Computed properties of Ag3VS3Te (R3m)

This crystal was built from Cu3VS3Te (R3m; itself a constructed crystal) by replacing Cu by Ag.

VASP relaxed the cell in PBEsol, with PBE PAW potentials (S, V_sv, Ag, Te), a 520 eV cutoff, Gaussian smearing of 0.02 eV. A copy was also relaxed with the hybrid HSE06 (VASP) and the machine-learned potential SevenNet-l3i5.

Computing times, on virtual CPUs of a shared Intel Xeon server
Method | k-points | One run
PBEsol (VASP) | 5×5×5 | not given
r2SCAN (GPAW) | 5×5×5 | 4.8 min on 4 CPUs
DD-RSH-CAM (VASP) | 3×3×3 | not given
HSE06 (VASP) | 3×3×3 | not given
SevenNet-l3i5 | n/a | under 1 s on 1 CPU
One run is the wall time to compute the 8-atom cell from scratch, at fixed geometry with those k-points, plus any analysis of its bands, orbitals and charges, which differs between methods. One run of DD-RSH-CAM (VASP) leaves out the run for its permittivity. Semilocal runs correct the energies, forces and stresses of HSE06 (VASP) for a coarse k-mesh, and a single run's time leaves them out.

Spin-orbit coupling is left out of the properties listed below, though the crystal holds Te. The formation energy's elemental references include the S8 molecule. The HSE06 k-mesh is coarse, which can put its gap about 0.05 eV off.

The crystal is trigonal (R3m). Its primitive cell in POSCAR format:
Ag3VS3Te
1.0
4.3274 2.4984 3.2085
-4.3274 2.4984 3.2085
0 -4.9969 3.2085
S V Ag Te
3 1 3 1
Direct
0.9473 0.365 0.9473
0.9473 0.9473 0.365
0.365 0.9473 0.9473
0.1645 0.1645 0.1645
0.1708 0.6665 0.1708
0.1708 0.1708 0.6665
0.6665 0.1708 0.1708
0.4424 0.4424 0.4424

At 0 K, PBEsol finds no imaginary vibration at the zone centre.

Property | PBEsol | HSE06 | SevenNet-l3i5
Band gap (eV) | 0.61 | 1.59 | n/a
Formation energy (eV/atom) | −0.333 | −0.439 | −0.361
Volume per atom (Å³) | 26.02 | 28.83 | 28.61
Bulk modulus (GPa) | 28 | n/a | 23
Harmonic-mean hole mass (m_e) | 0.60 | 0.66 | n/a
Shear modulus (GPa) | 12 | n/a | 6

In PBEsol the gap is indirect; the valence edge is mainly Ag d, S p and Te p; the conduction edge is mainly V d. The hybrid DD-RSH-CAM in the program VASP disagrees on the band gap, giving 2.03 eV.